Relaxed crystal structures

CoSeO3·H2O (P21/c), relaxed in r2SCAN+U+rVV10:
{"group": "P2_1/c", "cell": {"a": 4.77, "b": 12.782, "c": 7.307, "beta": 129.36}, "sites": [["Co", "4e", 0.2038, 0.2318, 0.3835], ["H", "4e", 0.2611, 0.6104, 0.9577], ["H", "4e", 0.4477, 0.6277, 0.2238], ["Se", "4e", 0.3801, 0.5979, 0.6141], ["O", "4e", 0.047, 0.6295, 0.6205], ["O", "4e", 0.2556, 0.1737, 0.6633], ["O", "4e", 0.2988, 0.674, 0.3864], ["O", "4e", 0.5026, 0.1113, 0.3845]]}

Co3Si4O10(OH)2 (P-1), relaxed in r2SCAN+U+rVV10:
{"group": "P-1", "cell": {"a": 5.291, "b": 5.306, "c": 9.426, "alpha": 85.73, "beta": 100.06, "gamma": 120.12}, "sites": [["Co", "1a", 0, 0, 0], ["Co", "2i", 0.333, 0.6656, 0], ["Si", "2i", 0.7652, 0.013, 0.297], ["Si", "2i", 0.0989, 0.6798, 0.2971], ["O", "2i", 0.0425, 0.674, 0.1221], ["O", "2i", 0.3715, 0.3386, 0.1165], ["O", "2i", 0.7071, 0.0067, 0.1222], ["O", "2i", 0.9761, 0.8734, 0.3544], ["O", "2i", 0.4515, 0.8233, 0.3565], ["O", "2i", 0.9254, 0.3481, 0.3545], ["H", "2i", 0.4068, 0.3449, 0.2203]]}

Co9ReO4(OH)17 (P3m1), relaxed in r2SCAN+U+rVV10:
{"group": "P3m1", "cell": {"a": 9.44, "c": 7.24}, "sites": [["Co", "3d", 0.1155, 0.8845, 0.995], ["Co", "3d", 0.4441, 0.5559, -0.0065], ["Co", "3d", 0.7777, 0.2223, 0.008], ["Re", "1a", 0, 0, 0.4147], ["O", "1a", 0, 0, 0.1717], ["O", "3d", 0.0996, 0.9004, 0.4934], ["O", "1b", "1/3", "2/3", 0.1401], ["O", "1c", "2/3", "1/3", 0.1557], ["O", "6e", 0.3303, -0.004, 0.1441], ["O", "3d", 0.2233, 0.7767, 0.8467], ["O", "3d", 0.5575, 0.4425, 0.8608], ["O", "3d", 0.8911, 0.1089, 0.8655], ["H", "1b", "1/3", "2/3", 0.2726], ["H", "1c", "2/3", "1/3", 0.288], ["H", "6e", 0.3222, -0.0172, 0.276], ["H", "3d", 0.2163, 0.7837, 0.715], ["H", "3d", 0.5583, 0.4417, 0.7283], ["H", "3d", 0.8891, 0.1109, 0.733]]}

Co12[BO(OH)2](OH)23 (P1), relaxed in r2SCAN+U+rVV10:
{"group": "P1", "cell": {"a": 10.924, "b": 10.952, "c": 6.353, "alpha": 83.87, "beta": 81.35, "gamma": 120.4}, "sites": [["Co", "1a", 0.169, 0, 0], ["Co", "1a", 0.6567, -0.0061, 0.0421], ["Co", "1a", 0.1664, 0.4989, 0.0036], ["Co", "1a", 0.6627, 0.495, 0.0155], ["Co", "1a", 0.3323, 0.3311, -0.0014], ["Co", "1a", 0.8329, 0.3325, 0.0061], ["Co", "1a", 0.3306, 0.8307, 0.0153], ["Co", "1a", 0.8262, 0.8209, 0.0318], ["Co", "1a", 0.498, 0.1651, 0.0087], ["Co", "1a", -0.0005, 0.1692, -0.0034], ["Co", "1a", 0.4945, 0.6598, 0.0222], ["Co", "1a", -0.0025, 0.663, 0.0151], ["B", "1a", -0.0609, -0.0233, 0.3887], ["O", "1a", -0.0255, -0.0274, 0.18], ["O", "1a", 0.0469, 0.0454, 0.5003], ["O", "1a", 0.795, 0.9153, 0.4979], ["H", "1a", 0.0065, 0.0396, 0.6516], ["H", "1a", 0.7292, 0.875, 0.3942], ["O", "1a", 0.4639, -0.0271, 0.1922], ["O", "1a", -0.0271, 0.473, 0.1769], ["O", "1a", 0.4651, 0.4693, 0.1855], ["O", "1a", 0.1367, 0.3055, 0.1685], ["O", "1a", 0.6373, 0.3053, 0.1802], ["O", "1a", 0.1378, 0.8083, 0.1806], ["O", "1a", 0.6279, 0.8057, 0.2382], ["O", "1a", 0.303, 0.143, 0.1692], ["O", "1a", 0.8086, 0.1433, 0.1849], ["O", "1a", 0.3023, 0.636, 0.189], ["O", "1a", 0.7989, 0.6341, 0.1968], ["H", "1a", 0.4319, -0.0503, 0.3484], ["H", "1a", -0.0554, 0.444, 0.3331], ["H", "1a", 0.432, 0.4359, 0.341], ["H", "1a", 0.1124, 0.2658, 0.3219], ["H", "1a", 0.6084, 0.2785, 0.3366], ["H", "1a", 0.1125, 0.7903, 0.337], ["H", "1a", 0.5406, 0.7428, 0.3524], ["H", "1a", 0.2519, 0.1137, 0.3202], ["H", "1a", 0.7953, 0.1223, 0.3403], ["H", "1a", 0.2645, 0.601, 0.3439], ["H", "1a", 0.7686, 0.6118, 0.3531], ["O", "1a", 0.3641, 0.0232, 0.8331], ["O", "1a", 0.8452, 0.008, 0.868], ["O", "1a", 0.3605, 0.5235, 0.8352], ["O", "1a", 0.8595, 0.5247, 0.8401], ["O", "1a", 0.0264, 0.3601, 0.828], ["O", "1a", 0.5304, 0.357, 0.8342], ["O", "1a", 0.0228, 0.8499, 0.8494], ["O", "1a", 0.5248, 0.8518, 0.8637], ["O", "1a", 0.1908, 0.1891, 0.8257], ["O", "1a", 0.6929, 0.1849, 0.8454], ["O", "1a", 0.1956, 0.6923, 0.8391], ["O", "1a", 0.6869, 0.6862, 0.8631], ["H", "1a", 0.3925, 0.0501, 0.6768], ["H", "1a", 0.8179, -0.0045, 0.7301], ["H", "1a", 0.3922, 0.5511, 0.6791], ["H", "1a", 0.8884, 0.5532, 0.6839], ["H", "1a", 0.0501, 0.3845, 0.6716], ["H", "1a", 0.5654, 0.3851, 0.6785], ["H", "1a", 1.0471, 0.8748, 0.6929], ["H", "1a", 0.5613, 0.8805, 0.708], ["H", "1a", 0.2189, 0.2113, 0.6692], ["H", "1a", 0.7172, 0.2028, 0.6891], ["H", "1a", 0.2223, 0.7214, 0.683], ["H", "1a", 0.7201, 0.734, 0.7113]]}

Co2ReO4(OH)3 (P-3), relaxed in r2SCAN+U+rVV10:
{"group": "P-3", "cell": {"a": 6.256, "c": 9.318}, "sites": [["Co", "1a", 0, 0, 0], ["Co", "3e", 0.5, 0, 0], ["Re", "2d", "1/3", "2/3", 0.3242], ["O", "2d", "1/3", "2/3", 0.1312], ["O", "6g", 0.3242, 0.4014, 0.38], ["O", "6g", 0.3417, 0.1715, 0.1082], ["H", "6g", 0.3395, 0.1869, 0.2114]]}

Co2TcO4(OH)3 (P-3), relaxed in r2SCAN+U+rVV10:
{"group": "P-3", "cell": {"a": 6.26, "c": 9.19}, "sites": [["Co", "1a", 0, 0, 0], ["Co", "3e", 0.5, 0, 0], ["Tc", "2d", "1/3", "2/3", 0.3264], ["O", "2d", "1/3", "2/3", 0.1309], ["O", "6g", 0.3174, 0.4012, 0.3826], ["O", "6g", 0.3413, 0.1712, 0.1094], ["H", "6g", 0.3384, 0.185, 0.2142]]}

Co2TcO4(OH)3 (P21/m), relaxed in r2SCAN+U+rVV10:
{"group": "P2_1/m", "cell": {"a": 5.428, "b": 6.225, "c": 9.291, "beta": 91.64}, "sites": [["Co", "2a", 0, 0, 0], ["Co", "2e", 0.4934, 0.25, 0.0031], ["Tc", "2e", 0.7989, 0.25, 0.6806], ["O", "2e", 0.0849, 0.25, 0.6122], ["O", "2e", 0.1609, 0.25, 0.1128], ["O", "2e", 0.8265, 0.25, 0.8742], ["O", "4f", 0.3254, 0.501, 0.8907], ["O", "4f", 0.3574, 0.5251, 0.3688], ["H", "2e", 0.1821, 0.25, 0.2163], ["H", "4f", 0.3299, 0.0015, 0.7869]]}

Co2TcO4(OH)3 (R-3), relaxed in r2SCAN+U+rVV10:
{"group": "R-3", "cell": {"a": 8.229, "c": 29.356}, "sites": [["Co", "18f", 0.4208, 0.1391, -0.0003], ["Co", "6c", 0, 0, 0.0612], ["Tc", "6c", 0, 0, 0.1868], ["Tc", "6c", 0, 0, 0.4364], ["O", "6c", 0, 0, 0.1275], ["O", "6c", 0, 0, 0.3756], ["O", "18f", 0.0484, 0.2476, 0.0416], ["O", "18f", 0.9035, 0.525, 0.0336], ["O", "18f", 0.1569, 0.4568, 0.1217], ["O", "18f", 0.2127, 0.0469, 0.2079], ["H", "18f", 0.058, 0.3112, 0.0703], ["H", "18f", 0.893, 0.532, 0.0665]]}
